Relaxed surfaces of SMg3Se2 (P-3m1)

Miller indices refer to the conventional cell with roughly a = 3.8 Å, c = 9.3 Å. A slab's termination, or an adsorbate's site, needn't be the most stable one. Unless it was free, the lattice is the bulk crystal's, which may come from another functional.

A (01-12) slab (15 Mg, 5 S and 10 Se atoms), relaxed in r2SCAN:
30
Lattice="3.8072 0 0 0 11.4239 0 0 0 25.1786" pbc="T T F"
Se 1.904 5.745 7.034
Se 1.904 1.853 7.079
Mg 0 3.796 7.297
Mg 0 7.702 7.335
S 1.904 9.548 7.25
Mg 0 11.362 7.407
Mg 1.904 5.705 9.797
S 0 0.02 9.932
Mg 1.904 1.84 9.854
Se 0 3.775 9.914
Se 0 7.628 9.92
Mg 1.904 9.591 9.852
Mg 0 0.08 12.549
S 1.904 1.903 12.589
Mg 0 3.727 12.629
Se 1.904 5.671 12.599
Mg 0 7.615 12.589
Se 1.904 9.559 12.579
S 0 3.786 15.246
Se 0 0.031 15.265
Mg 1.904 1.966 15.325
Mg 1.904 5.639 15.327
Se 0 7.602 15.259
Mg 1.904 9.525 15.382
Mg 0 3.868 17.772
Mg 0 7.528 17.844
Mg 0 0.011 17.882
S 1.904 5.682 17.928
Se 1.904 1.953 18.1
Se 1.904 9.485 18.144

A (01-13) slab (30 Mg, 10 S and 20 Se atoms), relaxed in r2SCAN:
60
Lattice="7.6144 0 0 -1.9036 13.5963 0 0 0 25.6309" pbc="T T F"
S 5.707 13.185 6.963
Mg -0.281 11.525 7.627
Mg 4.085 11.523 7.631
Se 1.902 9.991 7.663
Se 5.71 9.503 7.756
Mg 0.029 7.86 8.428
Mg 3.777 7.859 8.427
Se 1.903 6.029 8.529
Se 5.713 5.948 8.585
Mg -0.003 0.595 9.227
Mg -0.017 4.197 9.292
Mg 3.826 4.196 9.285
S 5.697 2.412 9.476
S 1.917 2.461 9.457
Mg 3.804 0.743 9.987
Se 3.794 12.342 10.094
Se 0.016 12.361 10.084
Mg 5.71 10.328 10.45
Mg 1.9 10.443 10.442
Se 0.018 8.494 10.942
Se 3.789 8.492 10.945
Mg 1.913 6.557 11.281
Mg 5.7 6.563 11.275
S 0.005 4.817 11.739
S 3.801 4.798 11.749
Mg 1.85 2.948 11.995
Mg 5.766 2.936 11.999
Se 0.004 1.068 12.504
Se 3.804 1.103 12.547
Mg 0 12.795 12.815
Mg 3.807 12.795 12.815
Se 1.9 10.925 13.127
Se 5.714 10.89 13.084
Mg 0.053 9.046 13.636
Mg 3.752 9.057 13.632
S 1.898 7.176 13.892
S 5.717 7.195 13.882
Mg -0.01 5.437 14.35
Mg 3.818 5.43 14.356
Se 1.886 3.499 14.689
Se 5.729 3.501 14.686
Mg 0.003 1.55 15.189
Mg 3.808 1.665 15.181
Se -0.016 13.229 15.547
Se 3.821 13.248 15.537
Mg 5.714 11.25 15.644
S -0.014 9.533 16.174
S 3.821 9.581 16.154
Mg 1.92 7.797 16.339
Mg 5.692 7.797 16.346
Mg 1.906 11.398 16.404
Se 3.805 6.045 17.046
Se 0.001 5.964 17.102
Mg 1.875 4.134 17.202
Mg 5.741 4.134 17.204
Se 3.808 2.49 17.874
Mg 2.185 0.469 18.004
Mg 5.433 0.47 18
Se 0.002 2.002 17.968
S 1.907 12.405 18.668
